Relaxed structures: amorphous Ni68La26Ti6

A learned potential made each cell by melting and quenching, and DFT then relaxed it at 0 K.

A cell of the glass, with its volume free (26 La, 68 Ni and 6 Ti atoms), relaxed in r2SCAN:
100
Lattice="11.9343 0 0 0 11.9343 0 0 0 11.9343" pbc="T T T"
Ni 3.181 1.325 0.025
Ni 9.529 6.601 0.03
Ni 1.191 8.795 0.328
Ni 7.839 1.822 0.619
Ti 6.508 4.164 0.565
La 6.042 9.277 0.722
Ti 3.232 5.256 0.857
Ni 8.839 8.647 1.061
Ni 7.366 6.516 1.181
Ni 8.255 11.395 1.171
Ni 3.803 7.762 1.344
La 9.632 4.178 1.39
La 5.608 0.934 1.525
Ni 11.169 7.607 1.466
La 0.55 1.555 1.644
Ni 1.012 4.421 1.63
La 2.755 10.591 1.607
Ni 1.588 6.931 1.802
Ni 3.069 2.905 1.957
La 10.586 10.604 1.979
Ni 5.23 6.076 2.203
Ni 9.259 1.424 2.509
Ni 9.234 6.806 2.676
Ni 7.32 3.132 2.789
Ni 0.656 8.88 2.846
Ti 4.922 3.883 3.083
Ni 2.843 5.181 3.188
Ni 5.29 10.479 3.444
Ni 5.485 8.087 3.513
Ni 10.953 2.767 3.643
Ti 7.233 5.643 3.595
Ni 1.433 3.198 3.727
Ni 1.066 10.974 3.733
La 11.787 5.856 3.832
La 8.045 8.909 3.834
La 2.929 8.143 4.27
La 7.619 0.613 4.416
La 3.504 0.921 4.493
Ni 4.862 5.926 4.542
Ni 6.175 2.941 4.944
La 11.31 0.595 5.245
Ni 8.963 6.416 5.254
Ni 6.623 7.203 5.586
La 11.461 8.964 5.625
La 9.402 3.783 5.737
Ni 0.231 3.352 5.762
La 2.73 4.273 5.881
Ni 1.887 10.962 5.866
Ni 8.778 10.775 6.289
Ni 11.648 5.847 6.399
La 5.712 10.06 6.365
Ni 4.251 7.248 6.512
Ni 5.135 1.572 6.6
Ni 1.777 7.023 6.625
Ni 1.837 1.565 6.739
La 6.047 4.826 6.903
Ni 3.006 9.299 7.15
Ni 3.599 11.777 7.259
Ni 11.589 2.058 7.636
Ni 9.78 0.548 7.713
Ni 11.159 7.67 7.897
Ni 9.897 5.544 7.964
Ni 10.346 10.093 7.956
Ni 3.248 5.656 8.052
La 8.41 7.935 8.065
La 7.332 1.781 8.182
La 0.743 11.545 8.467
Ni 9.671 3.035 8.558
Ni 7.872 4.68 8.74
Ni 8.177 10.898 8.696
Ni 5.64 0.014 8.759
La 0.517 4.353 8.852
La 1.573 7.988 9.13
La 3.546 2.149 9.176
Ti 3.95 10.37 9.157
La 5.159 7.244 9.326
Ni 6.315 9.865 9.784
Ni 10.826 6.53 9.928
Ni 5.746 4.27 10.034
Ni 3.449 5.004 10.271
Ni 9.806 4.552 10.411
La 9.97 1.034 10.672
Ni 7.891 3.226 10.653
La 10.647 9.105 10.737
Ni 2.401 11.365 10.728
Ni 7.199 0.057 10.827
Ni 0.948 1.422 10.815
Ni 5.868 1.918 10.805
Ni 7.632 5.596 10.863
Ni 7.571 7.882 10.934
Ni 8.365 10.077 11.069
Ni 4.781 11.593 11.053
Ni 3.471 9.217 11.213
Ni 2.621 6.998 11.352
Ni 2.027 3.455 11.549
Ni 11.662 3.53 11.507
Ni 5.292 6.173 11.75
Ni 0.34 11.133 11.671
Ni 4.399 3.383 11.92
Ti 0.288 6.039 11.876

A cell of the glass, with its volume free (26 La, 68 Ni and 6 Ti atoms), relaxed in r2SCAN:
100
Lattice="11.9328 0 0 0 11.9328 0 0 0 11.9328" pbc="T T T"
La 1.719 3.676 0.279
Ni 10.961 4.751 0.326
Ni 3.017 6.916 0.258
Ni 3.033 9.263 0.51
Ni 9.065 3.156 0.551
Ni 10.844 7.464 0.701
Ni 9.863 11.398 0.859
La 6.194 2.088 1.06
La 8.33 5.677 1.094
Ni 8.986 8.982 1.439
La 5.776 8.17 1.483
Ti 10.886 1.912 1.593
Ti 1.186 7.918 1.682
Ni 11.311 9.64 1.693
Ni 7.418 11.042 1.858
La 4.092 11.559 1.865
Ni 8.643 1.176 1.996
Ni 1.772 1.474 2.034
Ni 0.211 5.769 2.117
Ni 5.891 4.616 2.204
Ni 1.597 10.308 2.323
Ni 3.767 2.748 2.512
Ni 10.331 4.082 2.557
Ni 11.818 0.058 2.737
Ni 8.039 3.382 2.958
La 3.602 5.606 2.956
Ti 9.612 10.886 3.133
Ni 7.73 9.345 3.518
La 10.366 7.443 3.713
Ni 5.622 10.482 3.669
Ni 10.053 1.923 3.918
Ni 7.073 5.676 3.937
La 0.723 3.707 3.961
Ni 5.801 7.803 4.013
Ni 4.606 1.168 4.144
Ni 11.71 9.979 4.073
Ni 5.891 3.316 4.173
Ni 1.296 6.702 4.155
La 2.868 8.896 4.301
La 7.375 0.818 4.493
Ni 3.654 3.259 4.93
La 1.505 0.379 5.102
Ni 7.878 7.627 5.139
Ni 10.465 0.003 5.236
Ni 9.314 9.636 5.278
Ni 4.007 11.127 5.351
La 9.195 4.377 5.458
Ni 2.36 5.186 5.868
Ni 11.378 2.222 6.042
La 5.192 5.819 6.057
Ni 0.092 6.275 6.1
Ni 1.778 2.902 6.331
Ni 6.812 3.115 6.419
La 5.813 9.414 6.376
Ni 2.208 7.483 6.61
Ni 9.081 1.778 6.701
La 11.861 9.155 6.796
La 4.818 1.207 7.039
Ni 2.781 9.991 7.178
Ni 3.853 3.687 7.334
Ni 0.183 4.317 7.282
Ni 11.202 0.364 7.499
La 8.858 11.028 7.589
La 8.343 7.311 7.887
Ni 8.384 3.682 8.23
Ni 10.116 5.254 8.222
Ni 3.824 8.149 8.224
Ni 7.225 1.631 8.357
Ti 10.668 2.816 8.352
Ni 0.001 6.683 8.401
Ni 1.23 11.222 8.472
Ti 6.038 3.989 8.597
La 1.849 2.072 8.832
La 2.617 5.687 8.831
Ni 5.548 6.566 8.872
Ni 6.452 11.357 8.858
Ni 5.977 8.977 9.021
Ni 10.385 8.468 9.269
Ni 10.985 10.722 9.418
Ni 11.689 0.96 9.674
Ni 4.177 2.982 9.809
Ni 0.059 4.504 9.801
Ni 7.765 5.587 9.836
La 3.958 10.847 9.873
Ni 5.71 1.323 10.176
La 1.151 8.625 10.209
Ni 9.54 4.08 10.324
Ti 10.522 6.325 10.407
Ni 7.262 3.295 10.524
La 8.996 1.069 10.642
Ni 4.322 8.096 10.612
Ni 6.602 7.451 10.788
Ni 11.25 2.631 11.19
Ni 8.849 7.75 11.166
La 7.511 10.132 11.151
La 5.031 5.11 11.428
Ni 10.415 9.546 11.385
Ni 0.838 6.246 11.666
Ni 3.625 1.725 11.864
La 0.874 11.709 11.924

A cell of the glass, with its volume free (26 La, 68 Ni and 6 Ti atoms), relaxed in r2SCAN:
100
Lattice="11.9098 0 0 0 11.9098 0 0 0 11.9098" pbc="T T T"
Ni 1.696 2.42 0.044
La 11.219 8.923 0.544
Ni 4.182 1.797 0.613
La 1.948 11.798 0.865
Ni 8.506 5.752 1.098
Ni 6.581 9.548 1.106
Ni 2.973 5.805 1.3
Ni 8.434 8.071 1.292
Ni 5.012 11.414 1.299
La 7.067 3.084 1.382
La 3.634 8.779 1.387
La 10.435 1.607 1.57
Ni 8.629 10.564 1.804
Ni 0.911 6.788 2.059
La 6 6.489 2.227
Ni 10.377 6.623 2.207
Ni 10.978 10.918 2.306
La 1.78 3.582 2.447
Ni 4.469 3.835 2.367
Ni 9.794 4.237 2.383
Ni 7.192 0.606 2.638
Ti 4.733 1.276 2.948
Ni 3.392 11.048 3.17
Ni 2.814 6.45 3.525
La 9.507 8.545 3.833
La 6.149 10.107 3.842
La 1.157 8.74 3.938
Ni 8.4 2.477 3.973
Ni 10.875 2.858 4.037
Ni 6.028 3.044 4.137
Ni 4.548 7.755 4.365
Ni 3.493 2.636 4.494
La 1.237 0.301 4.59
La 8.192 5.281 4.596
La 9.401 0.232 4.699
La 11.838 5.482 4.66
Ni 1.225 3.167 5.044
Ni 6.53 0.805 5.058
Ni 4.13 0.357 5.167
Ni 3.432 9.827 5.19
Ni 6.735 7.481 5.306
La 4.523 5.024 5.717
Ni 9.633 3.492 5.949
Ni 2.759 7.306 5.885
Ni 11.46 1.893 6.136
Ni 11.118 7.613 6.128
Ni 7.557 9.557 6.151
Ni 5.057 2.331 6.285
Ti 7.554 2.442 6.49
Ni 5.422 10.813 6.587
Ti 4.785 8.451 6.703
Ni 8.657 7.381 6.833
Ni 2.957 11.287 6.97
Ni 10.149 5.619 7.089
Ni 7.696 11.767 7.135
Ni 0.507 0.066 7.345
La 10.165 9.983 7.302
La 2.22 2.265 7.436
Ni 9.91 0.821 7.587
Ni 7.949 4.781 7.6
Ni 6.439 6.73 7.558
La 1.554 9.144 7.785
La 1.118 5.776 7.988
Ni 3.924 6.517 8.012
Ni 6.128 3.36 8.237
La 5.272 0.742 8.499
Ni 10.707 7.46 8.516
La 10.382 3.313 8.587
Ni 7.936 1.678 8.753
Ni 3.834 3.903 8.849
Ni 4.157 10.112 8.836
La 7.04 9.168 8.857
Ni 2.374 11.765 9.213
Ti 5.675 5.399 9.429
Ni 8.858 11.45 9.46
Ni 1.556 3.6 9.931
Ti 3.998 7.928 9.867
Ni 10.222 9.403 9.914
La 11.828 0.178 9.987
Ni 7.748 3.626 10.062
Ni 2.852 5.639 10.142
La 8.793 6.434 10.145
Ni 0.471 8.236 10.068
Ni 3.272 1.941 10.268
Ni 5.507 2.947 10.559
Ni 2.469 9.682 10.629
Ni 9.319 1.715 10.744
Ni 3.936 11.685 11.014
Ni 11.458 2.861 11.127
Ni 5.2 9.687 11.085
Ni 8.303 9.509 11.318
Ni 6.578 7.673 11.484
La 7.065 0.185 11.562
Ni 6.538 5.097 11.608
Ni 4.563 6.476 11.619
Ni 2.141 7.411 11.558
Ti 3.847 4.063 11.695
Ni 9.883 11.269 11.73
Ni 9.384 3.935 11.76
La 0.087 5.42 11.78

A cell of the glass, with its volume free (26 La, 68 Ni and 6 Ti atoms), relaxed in r2SCAN:
100
Lattice="11.8972 0 0 0 11.8972 0 0 0 11.8972" pbc="T T T"
La 11.761 3.23 0.12
Ni 8.231 5.255 0.09
Ni 3.259 6.714 0.313
Ni 9.017 1.308 0.394
Ni 7.301 3.16 0.399
Ni 9.903 10.894 0.353
Ni 10.39 5.51 0.924
La 9.072 8.055 0.951
Ni 5.366 2.157 1.112
La 5.726 6.075 1.183
Ni 6.038 11.778 1.347
Ni 1.057 0.766 1.399
La 3.077 2.978 1.408
Ni 9.4 3.403 1.422
Ni 1.397 5.311 1.512
La 0.261 9.954 1.497
Ni 4.158 8.485 1.764
Ni 6.445 9.465 1.85
Ni 1.782 7.881 1.965
La 3.534 11.193 1.998
Ni 8.266 11.26 2.066
Ti 10.383 0.739 2.257
Ni 11.556 6.859 2.348
Ti 7.454 1.735 2.477
Ni 11.367 4.289 2.723
Ni 5.697 3.762 3.111
Ni 0.261 2.06 3.233
Ni 7.462 7.806 3.271
Ni 5.009 1.258 3.384
La 8.416 5.027 3.539
La 3.145 6.297 3.532
Ni 9.78 2.551 3.617
Ni 0.663 11.615 3.609
Ni 1.697 3.847 3.746
Ni 2.521 1.408 3.754
Ni 5.334 8.697 3.819
Ti 6.496 11.101 3.883
Ni 9.925 7.286 4.038
Ni 0.527 8.11 4.147
La 9.737 9.884 4.126
Ni 5.647 6.197 4.198
Ni 8.474 0.518 4.401
Ti 0.095 5.769 4.569
Ni 10.831 0.758 4.834
Ni 6.659 2.248 4.789
Ti 4.043 3.338 4.772
La 2.604 9.676 4.957
Ni 11.466 3.529 5.066
Ni 6.067 4.394 5.673
Ni 9.957 5.483 5.935
Ni 4.4 7.881 5.93
Ni 5.688 9.898 5.87
Ni 0.254 10.799 5.853
Ni 1.914 6.842 5.961
Ni 2.003 4.406 6.062
La 7.355 7.392 6.087
Ni 8.04 10.331 6.097
La 1.182 1.61 6.16
Ni 4.021 5.591 6.303
La 4.477 0.499 6.375
La 9.079 2.774 6.422
Ni 7.1 0.58 6.465
La 11.214 8.163 6.76
Ni 4.044 3.264 7.161
Ni 7.813 4.875 7.346
Ni 6.376 2.802 7.431
La 10.028 11.655 7.524
Ni 4.045 9.757 7.628
Ni 1.862 10.799 7.624
Ni 5.556 5.229 7.995
Ni 9.032 9.017 7.963
La 0.104 4.7 8.05
Ni 9.646 6.1 8.191
Ni 5.272 7.689 8.218
Ni 2.894 4.856 8.488
La 2.632 7.727 8.454
La 6.747 10.524 8.645
Ni 7.604 1.257 8.778
Ni 5.218 1.237 9.009
Ni 11.133 1.73 9.196
Ni 3.524 11.371 9.32
Ni 10.57 7.884 9.495
La 2.133 1.815 9.568
La 7.509 6.899 9.702
La 8.889 3.355 9.843
La 0.302 10.443 9.822
Ni 4.36 6.299 10.037
La 5.185 3.69 10.172
Ni 9.264 9.667 10.245
Ni 9.22 0.17 10.253
Ni 10.09 5.823 10.531
Ni 2.549 4.793 10.908
La 4.819 9.397 11.057
Ni 4.447 0.635 11.235
Ti 6.831 0.907 11.183
La 0.687 6.778 11.218
Ni 11.422 0.654 11.395
Ni 2.185 11.559 11.48
Ni 7.583 10.576 11.735
Ni 2.404 9.068 11.865

A cell of the glass, with its volume free (26 La, 68 Ni and 6 Ti atoms), relaxed in r2SCAN:
100
Lattice="11.9073 0 0 0 11.9073 0 0 0 11.9073" pbc="T T T"
La 3.051 5.684 0.116
Ni 1.613 1.128 0.385
La 0.581 10.163 0.464
Ni 5.811 0.615 1.11
Ni 7.686 8.89 1.06
Ni 2.205 7.962 1.222
Ni 1.811 3.414 1.328
Ni 3.609 1.753 1.519
La 8.042 2.594 1.472
Ni 11.516 4.315 1.61
La 11.364 1.607 1.764
Ni 9.195 5.171 1.994
Ni 9.583 7.653 2.023
Ni 5.435 5.091 2.099
La 4.059 10.065 2.128
Ni 10.391 9.875 2.151
Ni 1.476 5.823 2.332
Ni 5.559 2.623 2.607
Ni 0.094 7.989 2.594
Ni 3.811 6.827 2.759
Ti 3.41 4.009 3.026
La 7.04 7.255 3.105
La 7.621 11.042 3.12
Ti 10.986 5.932 3.231
Ni 4.824 0.504 3.297
Ni 2.216 8.511 3.597
Ni 0.539 10.252 3.592
Ni 10.587 11.72 3.633
Ni 0.843 3.876 3.725
Ni 9.012 1.678 3.757
La 2.165 0.992 3.873
Ni 10.162 3.776 3.862
La 7.178 4.081 4.499
Ni 5.445 10.329 4.464
Ni 6.668 1.355 4.596
Ni 11.373 1.909 4.638
Ni 4.515 5.38 4.569
Ni 4.605 2.62 4.801
Ti 4.42 8.015 4.878
La 10.356 8.882 4.898
Ni 3.103 10.303 4.949
La 1.568 6.484 5.14
Ni 9.912 5.764 5.308
Ni 2.675 3.855 5.486
Ni 0.117 11.728 5.643
Ni 4.56 0.293 5.678
Ni 6.814 8.846 5.662
Ni 6.218 6.44 5.843
Ni 1.073 9.534 5.852
La 9.248 0.867 6.245
Ni 8.41 7.22 6.231
Ni 6.847 11.479 6.279
Ni 1.254 1.917 6.374
La 11.475 3.988 6.621
Ni 5.081 4.196 6.643
Ni 3.86 6.344 6.664
Ni 3.1 8.61 6.825
Ni 5.953 1.932 6.922
Ni 3.515 2.043 6.875
Ti 5.027 10.102 6.907
Ti 2.271 11.296 7.151
Ni 10.265 6.575 7.564
Ni 11.485 10.45 7.58
La 8.187 4.561 7.666
La 8.701 9.517 7.995
Ni 4.473 0.15 8.111
Ti 11.866 0.838 8.088
La 6.007 7.33 8.278
La 2.965 4.428 8.381
La 0.641 8.008 8.527
Ni 9.931 2.462 8.684
Ni 2.133 1.401 8.843
Ni 6.179 3.86 8.887
Ni 3.338 7.351 8.94
Ni 3.507 9.786 8.893
Ni 9.967 0.022 9.141
Ni 4.458 2.287 9.11
La 7.086 0.87 9.261
Ni 5.877 10.177 9.38
Ni 1.288 10.712 9.376
Ni 10.125 5.077 9.502
Ni 9.65 7.488 9.687
Ni 10.873 9.809 9.92
Ni 5.08 5.647 10.009
Ni 8.236 3.418 10.255
La 0.185 3.209 10.483
Ni 7.688 8.947 10.482
Ni 0.017 0.408 10.601
Ni 2.409 8.744 10.829
Ni 9.803 1.715 10.937
La 3.668 11.822 10.853
Ni 2.839 2.756 11.022
La 4.985 8.206 11.441
La 7.879 6.074 11.45
La 5.359 3.242 11.651
Ni 9.853 4.022 11.842
Ni 9.759 8.689 11.788
Ni 6.415 10.634 11.767
La 9.035 11.224 11.779
La 11.438 6.668 11.886

A cell of the glass, with its volume free (26 La, 68 Ni and 6 Ti atoms), relaxed in r2SCAN:
100
Lattice="11.9312 0 0 0 11.9312 0 0 0 11.9312" pbc="T T T"
Ni 8.787 4.234 0.203
Ni 2.37 5.362 0.238
La 11.63 4.886 0.395
Ni 9.337 6.571 0.473
La 10.916 9.075 0.48
Ni 11.545 11.923 0.565
Ni 2.512 3.039 0.779
Ni 10.237 2.166 0.852
Ni 1.998 0.169 1.056
Ni 3.415 7.267 1.291
Ni 2.09 9.423 1.306
La 4.807 9.908 1.549
Ni 7.503 5.564 1.749
Ni 7.269 11.335 1.653
La 7.625 2.53 1.817
Ni 5.621 7.031 2.317
La 4.027 1.539 2.435
Ni 9.951 4.243 2.384
Ti 1.184 7.086 2.351
Ni 1.857 4.637 2.471
Ni 10.624 6.623 2.504
Ni 0.465 10.806 2.489
La 8.009 8.381 2.669
La 9.712 11.669 2.852
La 0.419 2.117 3.024
Ni 11.237 8.883 3.182
Ni 2.623 11.171 3.18
La 4.333 5.024 3.389
Ni 6.339 0.709 3.513
Ni 3.749 7.84 3.676
Ni 1.707 8.93 3.677
Ni 11.82 4.94 3.826
Ni 7.437 10.719 4.029
La 8.24 5.226 4.271
Ni 6.23 2.882 4.413
Ni 1.977 6.239 4.484
Ni 8.438 1.354 4.623
Ni 2.4 1.035 4.737
Ni 10.091 3.21 4.743
Ni 9.467 9.193 4.705
Ni 1.998 3.769 4.776
La 4.462 10.574 5.138
La 11.458 7.236 5.453
La 0.574 10.731 5.457
La 5.571 7.539 5.76
Ni 9.241 11.327 5.81
Ni 5.462 4.684 5.866
Ni 2.487 8.274 5.862
Ni 6.717 11.922 5.952
Ti 0.026 4.072 6.098
Ni 8.528 7.307 6.143
Ni 7.5 9.572 6.087
Ti 10.593 1.348 6.391
La 4.184 2.254 6.374
Ni 1.202 2.08 6.452
Ni 9.691 5.038 6.624
La 7.705 2.556 6.721
Ni 9.726 9.291 7.054
La 2.742 5.762 7.33
Ni 10.835 11.226 7.687
Ni 3.598 8.999 7.755
Ni 5.803 10.145 7.764
Ni 5.61 0.597 8.021
Ni 11.793 5.786 8.005
Ti 8.022 11.39 7.973
Ti 7.864 8.362 8.242
Ni 0.187 1.221 8.304
La 6.571 5.255 8.257
Ni 9.578 6.743 8.303
Ni 1.026 3.686 8.402
Ni 2.65 2.058 8.676
La 2.673 11.378 8.705
Ni 5.544 7.936 8.783
Ni 9.692 0.982 8.901
La 0.024 8.687 8.87
La 10.193 3.814 9.052
Ni 7.385 1.803 9.162
Ni 4.965 2.543 9.358
Ni 9.426 10.283 9.535
Ni 7.057 9.765 9.871
Ni 1.236 5.61 9.954
Ni 4.748 9.915 9.978
Ni 11.485 11.442 9.974
Ni 2.823 3.82 10.218
Ni 8.596 5.736 10.267
Ni 10.973 6.661 10.334
Ni 7.08 3.788 10.445
La 3.232 7.859 10.445
Ni 9.075 8.137 10.404
La 6.059 0.36 10.945
La 0.716 1.829 10.933
Ni 8.876 2.285 10.872
Ni 3.481 1.541 11.047
Ni 1.195 10.362 11.236
Ti 9.46 0.097 11.313
La 6.749 7.336 11.45
Ni 3.4 11.057 11.495
La 4.898 4.443 11.716
Ni 1.105 7.476 11.747
Ni 8.247 10.07 11.853
